Relaxed structures: Fm-3m Co2FeAl(110) on Pnma SrHfO3(001)

2 cells of Co2FeAl(110) on 1 of SrHfO3(001), with [001] along [100]; the film is strained by +2.4% and +2.1% in the plane and −2.5% along its normal. The learned potential PET-MAD placed the film on the substrate, for up to three pairs of terminations. DFT then relaxed up to 6 Å on each side of the interface, with the rest of the substrate held and the rest of the film rigid, and the same atoms of each slab alone.

The interface (12 Al, 24 Co, 12 Fe, 14 Hf, 42 O and 14 Sr atoms), relaxed in r2SCAN+rVV10:
118
Lattice="5.779 0 0 0 8.1463 0 0 0 44.8" pbc="T T F"
O 1.903 0.051 7.018
O 1.902 4.026 7.018
O 5.577 6.112 7.548
Sr 3.018 6.114 7.724
Sr 3.037 2.041 7.88
O 5.605 2.039 7.967
Hf 0.235 4.12 7.979
Hf 0.235 8.103 7.979
O 4.115 4.258 9.135
O 4.116 7.964 9.136
O 1.126 4.311 9.707
O 1.126 7.907 9.706
O 2.74 2.038 10.408
Hf 2.921 0.008 10.781
Sr 0.147 2.038 10.84
Hf 2.921 4.067 10.781
Sr 5.608 6.111 10.826
O 2.985 6.111 11.17
O 4.516 0.291 12.069
O 4.516 3.782 12.069
O 1.627 0.291 12.433
O 1.627 3.782 12.433
O 0.079 6.11 13.299
Hf 0 0 13.692
Sr 3.031 2.037 13.662
Hf 0 4.073 13.692
Sr 2.748 6.11 13.722
O 5.7 2.037 14.084
O 4.152 4.364 14.95
O 4.152 7.855 14.95
O 1.263 4.364 15.314
O 1.263 7.855 15.314
O 2.81 2.037 16.18
Sr 5.638 6.11 16.543
Hf 2.889 0 16.572
Sr 0.141 2.037 16.602
Hf 2.889 4.073 16.572
O 2.969 6.11 16.965
O 4.516 0.291 17.831
O 4.516 3.782 17.831
O 1.627 0.291 18.195
O 1.627 3.782 18.195
O 0.079 6.11 19.06
Sr 3.031 2.037 19.423
Hf 0 0 19.453
Hf 0 4.073 19.453
Sr 2.748 6.11 19.483
O 5.7 2.037 19.846
O 4.152 4.364 20.712
O 4.152 7.855 20.712
O 1.271 4.352 21.082
O 1.271 7.868 21.082
O 2.816 2.037 21.972
Hf 2.889 0 22.343
Hf 2.889 4.074 22.343
Sr 5.634 6.11 22.306
Sr 0.168 2.036 22.356
O 2.981 6.11 22.692
O 4.626 0.233 23.492
O 4.626 3.84 23.492
O 1.677 0.241 24.022
O 1.677 3.832 24.022
O 0.138 6.109 24.885
Hf 5.691 0.006 25.189
Hf 5.691 4.067 25.189
Sr 2.719 6.11 25.167
Sr 2.965 2.037 25.29
O 5.718 2.036 25.524
O 3.937 4.237 26.136
O 3.936 7.983 26.135
Co 5.75 2.031 27.898
Fe 4.27 4.077 28.014
Fe 4.271 8.13 28.013
Al 1.389 4.067 28.117
Co 5.769 6.104 28.06
Al 1.389 8.141 28.117
Co 2.803 2.031 28.217
Co 2.827 6.104 28.211
Fe 1.373 2.03 30.049
Al 4.33 2.03 30.026
Co 5.705 4.064 30.031
Co 5.705 8.142 30.031
Co 2.866 4.063 30.053
Fe 1.393 6.103 30.064
Al 4.313 6.103 30.067
Co 2.866 8.143 30.052
Co 2.838 2.03 32.012
Co 5.725 2.03 32.028
Al 1.392 4.064 32.013
Fe 4.281 4.064 32.023
Co 2.837 6.103 32.033
Co 5.732 6.103 32.033
Al 1.392 8.143 32.013
Fe 4.28 8.142 32.023
Fe 1.392 2.03 33.992
Al 4.281 2.03 33.992
Co 2.837 4.067 33.992
Co 5.726 4.067 33.992
Fe 1.392 6.103 33.992
Al 4.281 6.103 33.992
Co 2.837 8.14 33.992
Co 5.726 8.14 33.992
Co 2.837 2.03 35.939
Co 5.726 2.03 35.939
Al 1.392 4.067 35.939
Fe 4.281 4.067 35.939
Co 2.837 6.103 35.939
Co 5.726 6.103 35.939
Al 1.392 8.14 35.939
Fe 4.281 8.14 35.939
Fe 1.392 2.03 37.885
Al 4.281 2.03 37.885
Co 2.837 4.067 37.885
Co 5.726 4.067 37.885
Fe 1.392 6.103 37.885
Al 4.281 6.103 37.885
Co 2.837 8.14 37.885
Co 5.726 8.14 37.885

The strained slab of Fm-3m Co2FeAl(110) alone (12 Al, 24 Co and 12 Fe atoms), relaxed in r2SCAN+rVV10:
48
Lattice="5.779 0 0 0 8.1463 0 0 0 23.04" pbc="T T F"
Co 2.7 2.029 6.588
Co 5.583 2.029 6.588
Al 1.252 4.065 6.556
Co 2.7 6.102 6.588
Co 5.583 6.102 6.588
Al 1.252 8.139 6.556
Fe 4.141 4.065 6.678
Fe 4.141 8.139 6.678
Fe 1.252 2.029 8.532
Fe 1.252 6.102 8.532
Al 4.141 2.029 8.568
Co 2.699 4.065 8.551
Co 5.583 4.065 8.551
Al 4.141 6.102 8.568
Co 2.699 8.139 8.551
Co 5.583 8.139 8.551
Co 2.692 2.029 10.522
Co 5.591 2.029 10.522
Al 1.252 4.065 10.529
Fe 4.141 4.065 10.53
Co 2.692 6.102 10.522
Co 5.591 6.102 10.522
Al 1.252 8.139 10.529
Fe 4.141 8.139 10.53
Fe 1.252 2.029 12.493
Al 4.141 2.029 12.493
Co 2.696 4.065 12.493
Co 5.586 4.065 12.493
Fe 1.252 6.102 12.493
Al 4.141 6.102 12.493
Co 2.696 8.138 12.493
Co 5.586 8.138 12.493
Co 2.696 2.029 14.44
Co 5.586 2.029 14.44
Al 1.252 4.065 14.44
Fe 4.141 4.065 14.44
Co 2.696 6.102 14.44
Co 5.586 6.102 14.44
Al 1.252 8.138 14.44
Fe 4.141 8.138 14.44
Fe 1.252 2.029 16.386
Al 4.141 2.029 16.386
Co 2.696 4.065 16.386
Co 5.586 4.065 16.386
Fe 1.252 6.102 16.386
Al 4.141 6.102 16.386
Co 2.696 8.138 16.386
Co 5.586 8.138 16.386

The interface (12 Al, 24 Co, 12 Fe, 14 Hf, 42 O and 14 Sr atoms), relaxed in r2SCAN+rVV10:
118
Lattice="5.779 0 0 0 8.1463 0 0 0 44.8" pbc="T T F"
O 3.834 0.053 6.937
O 1.865 3.99 7.049
O 0.08 6.12 7.636
Sr 2.809 6.144 7.866
Sr 2.91 2.06 7.966
Hf 5.471 8.093 7.97
O 5.69 2.034 8.129
Hf 0.217 4.112 8.052
O 4.085 4.314 9.155
O 1.469 7.964 9.358
O 4.405 7.778 9.553
O 1.128 4.251 9.778
O 2.846 2.035 10.499
Hf 2.866 0.001 10.871
Sr 0.105 2.029 10.866
Hf 2.93 4.072 10.859
Sr 5.72 6.144 10.881
O 2.874 6.103 11.262
O 4.516 0.291 12.14
O 4.516 3.782 12.14
O 1.627 0.291 12.504
O 1.627 3.782 12.504
O 0.079 6.11 13.37
Sr 3.031 2.037 13.733
Hf 0 0 13.763
Hf 0 4.073 13.763
Sr 2.748 6.11 13.793
O 5.7 2.037 14.155
O 4.152 4.364 15.021
O 4.152 7.855 15.021
O 1.263 4.364 15.385
O 1.263 7.855 15.385
O 2.81 2.037 16.25
Hf 2.889 0 16.643
Hf 2.889 4.073 16.643
Sr 5.638 6.11 16.613
Sr 0.141 2.037 16.673
O 2.969 6.11 17.036
O 4.516 0.291 17.902
O 4.516 3.782 17.902
O 1.627 0.291 18.265
O 1.627 3.782 18.265
O 0.079 6.11 19.131
Hf 0 0 19.524
Sr 3.031 2.037 19.494
Hf 0 4.073 19.524
Sr 2.748 6.11 19.554
O 5.7 2.037 19.917
O 4.152 4.364 20.782
O 4.152 7.855 20.782
O 1.304 7.833 21.074
O 1.256 4.312 21.165
O 2.912 2.028 22.077
Hf 2.889 4.076 22.405
Sr 5.682 6.107 22.407
Hf 2.866 8.13 22.391
Sr 0.066 2.042 22.45
O 2.933 6.105 22.723
O 4.619 3.901 23.566
O 1.342 0.265 23.755
O 4.257 0.138 23.966
O 1.67 3.864 24.092
O 0.064 6.114 24.972
Sr 2.954 2.02 25.243
Sr 2.875 6.104 25.207
Hf 0.108 0.004 25.318
Hf 5.697 4.071 25.289
O 5.702 2.028 25.502
O 3.903 4.147 26.207
O 1.908 8.117 26.382
Co 5.647 2.079 28.001
Al 1.345 0.053 28.115
Fe 4.265 4.142 28.101
Co 5.648 6.193 28.118
Fe 4.314 0.046 28.246
Co 2.798 2.106 28.221
Al 1.285 4.147 28.18
Co 2.804 6.169 28.222
Co 2.789 0.064 30.082
Co 5.684 0.065 30.103
Fe 1.327 2.098 30.089
Al 4.263 2.107 30.12
Co 2.813 4.135 30.075
Co 5.651 4.131 30.104
Fe 1.335 6.173 30.107
Al 4.247 6.162 30.148
Al 1.357 0.061 32.096
Fe 4.235 0.062 32.094
Co 2.785 2.1 32.072
Co 5.686 2.098 32.083
Al 1.351 4.132 32.075
Fe 4.228 4.132 32.099
Co 2.785 6.167 32.087
Co 5.688 6.17 32.09
Co 2.791 0.059 34.063
Co 5.681 0.059 34.063
Fe 1.347 2.096 34.063
Al 4.236 2.096 34.063
Co 2.791 4.133 34.063
Co 5.681 4.133 34.063
Fe 1.347 6.169 34.063
Al 4.236 6.169 34.063
Al 1.347 0.059 36.009
Fe 4.236 0.059 36.009
Co 2.791 2.096 36.009
Co 5.681 2.096 36.009
Al 1.347 4.133 36.009
Fe 4.236 4.133 36.009
Co 2.791 6.169 36.009
Co 5.681 6.169 36.009
Co 2.791 0.059 37.955
Co 5.681 0.059 37.955
Fe 1.347 2.096 37.955
Al 4.236 2.096 37.955
Co 2.791 4.133 37.955
Co 5.681 4.133 37.955
Fe 1.347 6.169 37.955
Al 4.236 6.169 37.955
